Relaxed surfaces of Pd3Te2 (Cmcm)

Miller indices refer to the conventional cell with roughly a = 3.9 Å, b = 12.8 Å, c = 8.0 Å. A slab's termination, or an adsorbate's site, needn't be the most stable one. Unless it was free, the lattice is the bulk crystal's, which may come from another functional.

A (110) slab (18 Pd and 12 Te atoms), relaxed in r2SCAN with the first 12 atoms held:
30
Lattice="6.6783 0 0 0 7.969 0 0 0 25.4566" pbc="T T F"
Te 5.543 0 10.866
Te 5.543 3.985 10.866
Te 2.026 1.992 11.829
Pd 2.984 4.53 12.121
Pd 2.984 7.424 12.121
Pd 4.566 1.992 12.604
Pd 5.383 5.977 12.853
Pd 0.288 0.545 13.335
Pd 0.288 3.439 13.335
Te 1.245 5.977 13.627
Te 4.407 0 14.591
Te 4.407 3.985 14.591
Te 6.31 3.993 7.403
Te 2.967 1.878 7.906
Pd 3.971 4.333 8.608
Pd 5.484 1.93 8.935
Pd 3.903 7.554 8.856
Pd 6.312 6.011 9.148
Pd 1.29 3.293 9.467
Pd 1.257 0.463 9.664
Te 2.202 5.88 9.822
Te 1.069 1.895 15.635
Pd 2.014 4.448 15.792
Pd 1.981 7.277 15.99
Pd 3.638 2.026 16.309
Pd 4.465 5.914 16.521
Pd 6.046 3.569 16.6
Pd 5.978 0.349 16.848
Te 0.304 5.862 17.55
Te 3.64 0.009 18.053

A (110) slab with H added as an adsorbate (1 H, 18 Pd and 12 Te atoms), relaxed in r2SCAN with the first 15 atoms held:
31
Lattice="6.6783 0 0 0 7.969 0 0 0 25.4566" pbc="T T F"
Te 6.31 3.993 6.153
Te 2.967 1.878 6.656
Pd 3.971 4.333 7.358
Pd 3.903 7.554 7.606
Pd 5.484 1.93 7.685
Pd 6.312 6.011 7.898
Pd 1.29 3.293 8.217
Pd 1.257 0.463 8.414
Te 2.202 5.88 8.572
Te 5.543 0 9.616
Te 5.543 3.985 9.616
Te 2.026 1.992 10.579
Pd 2.984 4.53 10.871
Pd 2.984 7.424 10.871
Pd 4.566 1.992 11.354
Pd 5.462 5.908 11.58
Pd 0.323 0.524 12.032
Pd 0.3 3.418 12.177
Te 1.318 5.96 12.437
Te 4.485 7.882 13.157
Te 4.43 3.959 13.356
Te 1.148 1.845 14.361
Pd 2.047 4.43 14.577
Pd 1.998 7.243 14.759
Pd 3.656 1.978 15.129
Pd 4.507 5.907 15.237
Pd 6.124 3.531 15.382
Pd 5.972 0.462 15.719
H 5.259 2.124 16.015
Te 0.293 5.884 16.312
Te 3.594 7.839 16.833

A (110) slab with CO added as an adsorbate (1 C, 1 O, 18 Pd and 12 Te atoms), relaxed in r2SCAN with the first 15 atoms held:
32
Lattice="6.6783 0 0 0 7.969 0 0 0 25.4566" pbc="T T F"
Te 6.31 3.993 6.153
Te 2.967 1.878 6.656
Pd 3.971 4.333 7.358
Pd 3.903 7.554 7.606
Pd 5.484 1.93 7.685
Pd 6.312 6.011 7.898
Pd 1.29 3.293 8.217
Pd 1.257 0.463 8.414
Te 2.202 5.88 8.572
Te 5.543 0 9.616
Te 5.543 3.985 9.616
Te 2.026 1.992 10.579
Pd 2.984 4.53 10.871
Pd 2.984 7.424 10.871
Pd 4.566 1.992 11.354
Pd 5.461 5.918 11.59
Pd 0.328 0.521 12.008
Pd 0.285 3.405 12.212
Te 1.32 5.94 12.441
Te 4.507 7.892 13.19
Te 4.417 3.947 13.272
Te 1.154 1.793 14.404
Pd 1.988 4.347 14.627
Pd 2.063 7.167 14.761
Pd 4.54 5.857 15.204
Pd 3.683 2.05 15.322
Pd 5.998 0.324 15.616
Pd 6.07 3.466 15.562
Te 0.353 5.86 16.322
C 4.559 3.154 16.826
Te 3.667 7.771 16.829
O 4.257 3.359 17.925

A (110) slab with CO added as an adsorbate (1 C, 1 O, 18 Pd and 12 Te atoms), relaxed in r2SCAN with the first 15 atoms held:
32
Lattice="6.6783 0 0 0 7.969 0 0 0 25.4566" pbc="T T F"
Te 6.31 3.993 6.153
Te 2.967 1.878 6.656
Pd 3.971 4.333 7.358
Pd 3.903 7.554 7.606
Pd 5.484 1.93 7.685
Pd 6.312 6.011 7.898
Pd 1.29 3.293 8.217
Pd 1.257 0.463 8.414
Te 2.202 5.88 8.572
Te 5.543 0 9.616
Te 5.543 3.985 9.616
Te 2.026 1.992 10.579
Pd 2.984 4.53 10.871
Pd 2.984 7.424 10.871
Pd 4.566 1.992 11.354
Pd 5.448 5.92 11.601
Pd 0.336 0.524 12.07
Pd 0.299 3.441 12.091
Te 1.309 5.961 12.414
Te 4.467 7.919 13.177
Te 4.482 3.966 13.469
Te 0.99 1.983 14.339
Pd 1.945 4.501 14.602
Pd 1.947 7.373 14.676
Pd 3.518 1.959 14.992
Pd 4.433 5.97 15.241
Pd 5.888 0.462 15.586
Pd 5.814 3.441 15.81
Te 0.256 5.941 16.226
Te 3.554 7.964 16.783
C 5.909 2.958 17.675
O 5.978 2.68 18.777

A (110) slab (18 Pd and 12 Te atoms), relaxed in r2SCAN with the first 15 atoms held:
30
Lattice="6.6783 0 0 0 7.969 0 0 0 25.4566" pbc="T T F"
Te 6.31 3.993 6.153
Te 2.967 1.878 6.656
Pd 3.971 4.333 7.358
Pd 3.903 7.554 7.606
Pd 5.484 1.93 7.685
Pd 6.312 6.011 7.898
Pd 1.29 3.293 8.217
Pd 1.257 0.463 8.414
Te 2.202 5.88 8.572
Te 5.543 0 9.616
Te 5.543 3.985 9.616
Te 2.026 1.992 10.579
Pd 2.984 4.53 10.871
Pd 2.984 7.424 10.871
Pd 4.566 1.992 11.354
Pd 5.474 5.919 11.578
Pd 0.344 0.524 12.055
Pd 0.314 3.422 12.161
Te 1.335 5.965 12.45
Te 4.509 7.906 13.172
Te 4.447 3.99 13.348
Te 1.136 1.861 14.385
Pd 2.089 4.42 14.601
Pd 2.041 7.251 14.787
Pd 3.721 1.958 14.964
Pd 6.117 3.552 15.32
Pd 4.517 5.896 15.29
Pd 6.04 0.295 15.534
Te 0.349 5.836 16.322
Te 3.727 0.016 16.779
